Relaxed structures: Fm-3m Ag(111) on P63/mmc CuAlO2(10-10)

9 cells of Ag(111) on 2 of CuAlO2(10-10), with [10-1] along [1-210]; the film is strained by +2.7% and −4.0% in the plane and +0.7% along its normal. The learned potential PET-MAD placed the film on the substrate, for up to three pairs of terminations. DFT then relaxed up to 6 Å on each side of the interface, with the rest of the substrate held and the rest of the film rigid, and the same atoms of each slab alone.

The interface (Ag45Al32Cu32O64), relaxed in r2SCAN+rVV10:
173
Lattice="2.8335 0 0 0 22.594 0 0 0 44.8" pbc="T T F"
Cu 0 2.819 7.125
Cu 0 14.116 7.125
O 0 0.961 7.154
O 2.831 4.678 7.156
O 0 12.258 7.154
O 2.831 15.975 7.156
Al 1.416 0.204 7.973
Al 1.415 5.437 7.972
Al 1.416 11.501 7.973
Al 1.415 16.734 7.972
O 2.831 6.596 8.682
O 2.833 10.343 8.684
O 2.831 17.893 8.682
O 2.833 21.64 8.684
Cu 2.831 8.469 8.782
Cu 2.831 19.766 8.782
O 1.417 0.965 9.66
Cu 1.416 2.822 9.658
O 1.416 4.679 9.661
O 1.417 12.262 9.66
Cu 1.416 14.119 9.658
O 1.416 15.976 9.661
Al 2.833 5.67 10.418
Al 2.833 11.273 10.419
Al 2.833 16.967 10.418
Al 2.833 22.57 10.419
O 1.416 6.624 11.232
Cu 1.418 8.472 11.223
O 1.417 10.319 11.233
O 1.416 17.921 11.232
Cu 1.418 19.768 11.223
O 1.417 21.616 11.233
O 0 0.956 12.064
Cu 0.001 2.824 12.061
O 2.833 4.691 12.064
O 0 12.253 12.064
Cu 0.001 14.121 12.061
O 2.833 15.988 12.064
Al 1.417 0 12.881
Al 1.417 5.649 12.881
Al 1.417 11.297 12.881
Al 1.417 16.945 12.881
O 0 6.611 13.699
Cu 0 8.473 13.699
O 0 10.334 13.699
O 0 17.908 13.699
Cu 0 19.77 13.699
O 0 21.631 13.699
O 1.417 0.963 14.517
Cu 1.417 2.824 14.517
O 1.417 4.686 14.517
O 1.417 12.26 14.517
Cu 1.417 14.121 14.517
O 1.417 15.983 14.517
Al 0 0 15.335
Al 0 5.649 15.335
Al 0 11.297 15.335
Al 0 16.945 15.335
O 1.417 6.611 16.153
Cu 1.417 8.473 16.153
O 1.417 10.334 16.153
O 1.417 17.908 16.153
Cu 1.417 19.77 16.153
O 1.417 21.631 16.153
O 0 0.963 16.971
Cu 0 2.824 16.971
O 0 4.686 16.971
O 0 12.26 16.971
Cu 0 14.121 16.971
O 0 15.983 16.971
Al 1.417 0 17.789
Al 1.417 5.649 17.789
Al 1.417 11.297 17.789
Al 1.417 16.945 17.789
O 0 6.611 18.607
Cu 0 8.473 18.607
O 0 10.334 18.607
O 0 17.908 18.607
Cu 0 19.77 18.607
O 0 21.631 18.607
O 1.417 0.963 19.425
Cu 1.417 2.824 19.425
O 1.417 4.686 19.425
O 1.417 12.26 19.425
Cu 1.417 14.121 19.425
O 1.417 15.983 19.425
Al 0 0 20.243
Al 0 5.649 20.243
Al 0 11.297 20.243
Al 0 16.945 20.243
O 1.419 6.609 21.059
Cu 1.421 8.474 21.059
O 1.421 10.339 21.06
O 1.412 17.905 21.059
Cu 1.412 19.771 21.06
O 1.414 21.636 21.06
O 2.829 0.975 21.885
Cu 0 2.826 21.898
O 0.005 4.678 21.888
O 0.009 12.273 21.889
Cu 0 14.124 21.904
O 2.825 15.975 21.892
Al 1.411 0.023 22.698
Al 1.423 5.632 22.697
Al 1.429 11.32 22.698
Al 1.403 16.931 22.701
O 0.009 6.619 23.473
Cu 0.013 8.476 23.467
O 0.017 10.334 23.471
O 2.816 17.919 23.472
Cu 2.82 19.777 23.47
O 2.825 21.635 23.476
O 1.408 0.968 24.4
Cu 1.417 2.83 24.378
O 1.427 4.693 24.404
O 1.436 12.259 24.412
Cu 1.416 14.129 24.388
O 1.397 15.999 24.418
Al 0.015 5.784 25.132
Al 0.029 11.162 25.131
Al 2.803 17.098 25.138
Al 2.82 22.474 25.135
O 1.434 6.593 25.929
O 1.451 10.334 25.913
O 1.38 17.93 25.916
O 1.401 21.669 25.933
Cu 1.463 8.463 26.037
Cu 1.368 19.801 26.044
Ag 2.758 3.076 28.081
Ag 1.253 0.618 28.242
Ag 0.53 13.14 28.152
Ag 2.092 15.581 28.193
Ag 1.444 5.55 28.273
Ag 1.756 10.641 28.331
Ag 0.169 8.115 28.387
Ag 0.931 18.113 28.354
Ag 2.533 20.643 28.364
Ag 2.597 1.469 30.593
Ag 1.288 3.938 30.572
Ag 0.003 6.443 30.636
Ag 0.332 11.519 30.617
Ag 1.899 13.994 30.599
Ag 0.626 16.482 30.602
Ag 1.034 21.568 30.639
Ag 1.587 8.994 30.668
Ag 2.26 19.022 30.657
Ag 1.088 2.33 32.985
Ag 2.662 4.84 32.985
Ag 1.403 7.351 32.985
Ag 0.144 9.861 32.985
Ag 1.718 12.371 32.985
Ag 0.459 14.882 32.985
Ag 2.033 17.392 32.985
Ag 0.773 19.903 32.985
Ag 2.348 22.413 32.985
Ag 0.908 0.693 35.339
Ag 2.482 3.204 35.339
Ag 1.223 5.714 35.339
Ag 2.797 8.225 35.339
Ag 1.537 10.735 35.339
Ag 0.278 13.245 35.339
Ag 1.852 15.756 35.339
Ag 0.593 18.266 35.339
Ag 2.167 20.777 35.339
Ag 2.308 1.56 37.718
Ag 1.049 4.071 37.718
Ag 2.623 6.581 37.718
Ag 1.364 9.091 37.718
Ag 0.104 11.602 37.718
Ag 1.678 14.112 37.718
Ag 0.419 16.623 37.718
Ag 1.993 19.133 37.718
Ag 0.734 21.644 37.718

The strained slab of Fm-3m Ag(111) alone (Ag45), relaxed in r2SCAN+rVV10:
45
Lattice="2.8335 0 0 0 22.594 0 0 0 23.04" pbc="T T F"
Ag 1.175 0.591 6.808
Ag 2.749 3.101 6.809
Ag 1.491 5.612 6.808
Ag 0.232 8.122 6.808
Ag 1.806 10.633 6.808
Ag 0.547 13.143 6.808
Ag 2.12 15.654 6.808
Ag 0.861 18.165 6.808
Ag 2.434 20.675 6.807
Ag 2.565 1.465 9.159
Ag 1.304 3.976 9.159
Ag 0.046 6.487 9.158
Ag 1.621 8.998 9.159
Ag 0.36 11.508 9.158
Ag 1.935 14.019 9.158
Ag 0.675 16.529 9.158
Ag 2.249 19.039 9.159
Ag 0.99 21.549 9.158
Ag 1.113 2.343 11.52
Ag 2.687 4.854 11.52
Ag 1.427 7.364 11.52
Ag 0.168 9.875 11.52
Ag 1.742 12.385 11.52
Ag 0.483 14.895 11.52
Ag 2.057 17.406 11.52
Ag 0.798 19.916 11.52
Ag 2.372 22.427 11.52
Ag 0.932 0.707 13.873
Ag 2.506 3.217 13.873
Ag 1.247 5.728 13.873
Ag 2.821 8.238 13.873
Ag 1.562 10.749 13.873
Ag 0.303 13.259 13.873
Ag 1.877 15.77 13.873
Ag 0.617 18.28 13.873
Ag 2.192 20.79 13.873
Ag 2.333 1.574 16.253
Ag 1.073 4.084 16.253
Ag 2.647 6.595 16.253
Ag 1.388 9.105 16.253
Ag 0.129 11.615 16.253
Ag 1.703 14.126 16.253
Ag 0.444 16.636 16.253
Ag 2.018 19.147 16.253
Ag 0.758 21.657 16.253
